Relaxed surfaces of RaSn2O5 (P-1)

Miller indices refer to the conventional cell with roughly a = 5.4 Å, b = 16.1 Å, c = 7.5 Å, alpha = 63.8°, beta = 108.8°, gamma = 90.0°. A slab's termination, or an adsorbate's site, needn't be the most stable one. Unless it was free, the lattice is the bulk crystal's, which may come from another functional.

A (001) slab (40 O, 8 Ra and 16 Sn atoms), relaxed in r2SCAN:
64
Lattice="5.4618 0 0 0.1364 16.0995 0 0 0 27.6125" pbc="T T F"
Ra 0.203 13.039 8.235
Ra 0.108 3.224 8.267
O 3.32 3.235 9.481
O 1.094 5.11 9.522
O 3.715 6.491 9.51
O 3.707 9.751 9.536
O 3.423 12.946 9.462
O 0.934 8.13 9.554
O 1.059 11.179 9.624
O 3.663 0.071 9.74
O 0.974 1.515 9.803
O 1.1 14.724 9.769
Sn 2.787 8.091 10.446
Sn 0.055 6.479 10.587
Sn 5.524 9.716 10.601
Sn 2.779 4.853 10.682
Sn 2.821 11.363 10.675
Sn 2.741 1.724 10.803
Sn 2.87 14.516 10.751
Sn 5.446 0.075 10.868
O 1.883 6.579 11.613
O 4.569 8.098 11.572
O 1.891 9.645 11.648
O 4.529 5.114 11.675
O 4.478 10.941 11.824
O 1.809 0.047 11.9
O 2.171 3.35 11.942
O 2.328 12.898 11.929
O 4.557 14.718 11.905
O 4.418 1.488 11.976
Ra 5.556 12.737 13.385
Ra 5.426 3.514 13.509
Ra 3.438 9.12 14.103
Ra 3.444 15.996 14.227
O 4.446 11.146 15.637
O 1.231 9.284 15.67
O 1.593 12.587 15.712
O 4.443 14.016 15.707
O 1.211 15.835 15.683
O 4.385 1.693 15.789
O 4.335 7.52 15.938
O 1.511 2.989 15.964
O 4.295 4.536 16.041
O 1.518 6.055 15.999
Sn 3.418 12.559 16.745
Sn 0.661 10.91 16.81
Sn 0.581 1.271 16.938
Sn 0.623 7.781 16.931
Sn 0.669 14.218 16.861
Sn 3.34 2.918 17.012
Sn 3.347 6.155 17.026
Sn 0.615 4.543 17.166
O 2.428 11.119 17.809
O 2.438 14.01 17.844
O 5.201 12.563 17.873
O 2.343 1.454 17.989
O 5.157 2.883 18.076
O 2.468 4.504 18.058
O 5.148 6.143 18.102
O 2.308 7.524 18.09
O 0.082 9.399 18.132
O 5.577 15.787 18.151
Ra 3.294 9.41 19.345
Ra 3.336 15.694 19.378

A (010) slab (20 O, 4 Ra and 8 Sn atoms), relaxed in r2SCAN with the first 10 atoms held:
32
Lattice="5.4618 0 0 -2.1962 7.1047 0 0 0 28.7185" pbc="T T F"
O 4.248 2.263 12.023
O -0.32 4.79 12.538
Sn 3.326 3.875 13.041
O 1.511 2.888 13.443
O 2.323 5.393 13.826
Ra -0.063 0.645 14.354
Sn 0.556 4.682 14.494
O 4.404 3.398 14.689
O -0.065 6.488 15.203
O 1.069 4.393 16.459
O -0.987 6.618 8.229
O 2.151 2.623 8.458
Ra 1.363 5.435 8.606
Sn 0.769 1.223 8.989
O 4.306 0.801 9.345
O -0.282 3.348 9.726
Sn 3.364 2.414 10.099
O 1.581 1.463 10.858
O 2.417 4.073 11.073
Sn 0.606 3.179 11.592
O 4.462 0.235 16.863
Ra 3.344 3.168 17.08
Sn 0.543 6.271 17.162
O 1.78 0.95 17.909
O -1.135 5.438 18.057
Sn 0.001 0.003 18.67
O 1.432 6.259 19.187
O 4.536 1.715 19.352
Sn 2.644 1.104 19.815
O 2.233 2.944 20.324
Ra -0.104 4.176 20.379
O -1.044 7.023 20.435

A (001) slab (60 O, 12 Ra and 24 Sn atoms), relaxed in r2SCAN with the first 36 atoms held:
96
Lattice="5.4618 0 0 0.1364 16.0995 0 0 0 33.8146" pbc="T T F"
Ra 5.399 3.4 13.344
Ra 5.556 12.786 13.45
Ra 3.444 15.948 14.162
Ra 3.464 9.234 14.269
O 4.404 1.764 15.583
O 1.206 15.833 15.589
O 1.511 3.101 15.746
O 1.271 9.36 15.784
O 4.433 11.202 15.821
O 1.592 12.617 15.828
O 4.417 14.035 15.789
O 4.248 4.645 15.893
O 1.525 6.206 15.967
O 4.345 7.624 16.068
Sn 0.556 1.308 16.799
Sn 3.326 2.97 16.804
Sn 0.603 4.584 16.907
Sn 0.675 10.963 16.925
Sn 3.402 12.634 16.907
Sn 0.667 14.305 16.889
Sn 3.341 6.198 17.011
Sn 0.649 7.86 17.015
O 2.323 1.544 17.746
O 5.142 2.963 17.848
O 2.419 4.523 17.922
O 2.387 11.233 18.025
O 5.212 12.651 17.986
O 2.371 14.066 17.993
O 5.533 15.908 18.031
O 5.156 6.068 18.069
O 2.264 7.405 18.231
O 0.136 9.434 18.225
Ra 3.339 16.033 19.546
Ra 3.36 9.32 19.653
Ra 1.248 12.482 20.364
Ra 1.268 5.769 20.471
Ra 0.114 3.203 8.194
Ra 0.172 12.897 8.255
O 3.282 3.197 9.354
O 1.074 5.117 9.435
O 3.692 6.515 9.502
O 3.415 12.855 9.514
O 0.923 8.14 9.629
O 0.959 1.433 9.681
O 3.697 9.734 9.657
O 1.095 14.635 9.721
O 3.781 16.083 9.658
O 1.032 11.15 9.766
Sn 2.77 8.058 10.539
Sn 2.755 4.813 10.584
Sn 5.498 6.451 10.559
Sn 2.725 1.666 10.677
Sn 5.507 9.68 10.737
Sn 2.856 14.463 10.728
Sn 5.435 0.009 10.772
Sn 2.809 11.323 10.783
O 4.51 5.03 11.565
O 1.856 6.487 11.599
O 4.555 8.032 11.648
O 1.794 0.015 11.823
O 4.4 1.433 11.845
O 2.149 3.283 11.812
O 1.882 9.598 11.769
O 4.559 14.677 11.86
O 4.462 10.913 11.964
O 2.321 12.899 11.992
O 4.483 12.369 21.823
O 2.342 14.355 21.851
O 4.518 5.885 22.003
O 2.268 7.735 21.969
O 4.873 9.153 21.992
O 2.245 10.59 21.955
O 4.922 15.67 22.045
O 2.113 1.136 22.166
O 4.811 2.681 22.216
O 2.157 4.138 22.249
Sn 1.232 9.159 23.042
Sn 3.994 13.945 23.031
Sn 3.942 7.502 23.138
Sn 3.948 10.804 23.087
Sn 1.297 15.588 23.077
Sn 3.913 4.356 23.23
Sn 3.897 1.11 23.275
Sn 1.169 2.717 23.255
O 0.31 14.118 24.049
O 0.247 7.736 24.134
O 0.247 10.633 24.094
O 0.283 1.028 24.186
O 3.022 9.185 24.157
O 3.107 15.534 24.158
O 2.976 2.653 24.312
O 3.389 12.412 24.301
O 0.131 4.051 24.38
O 3.386 5.972 24.461
Ra 1.092 5.965 25.621
Ra 1.171 12.371 25.559
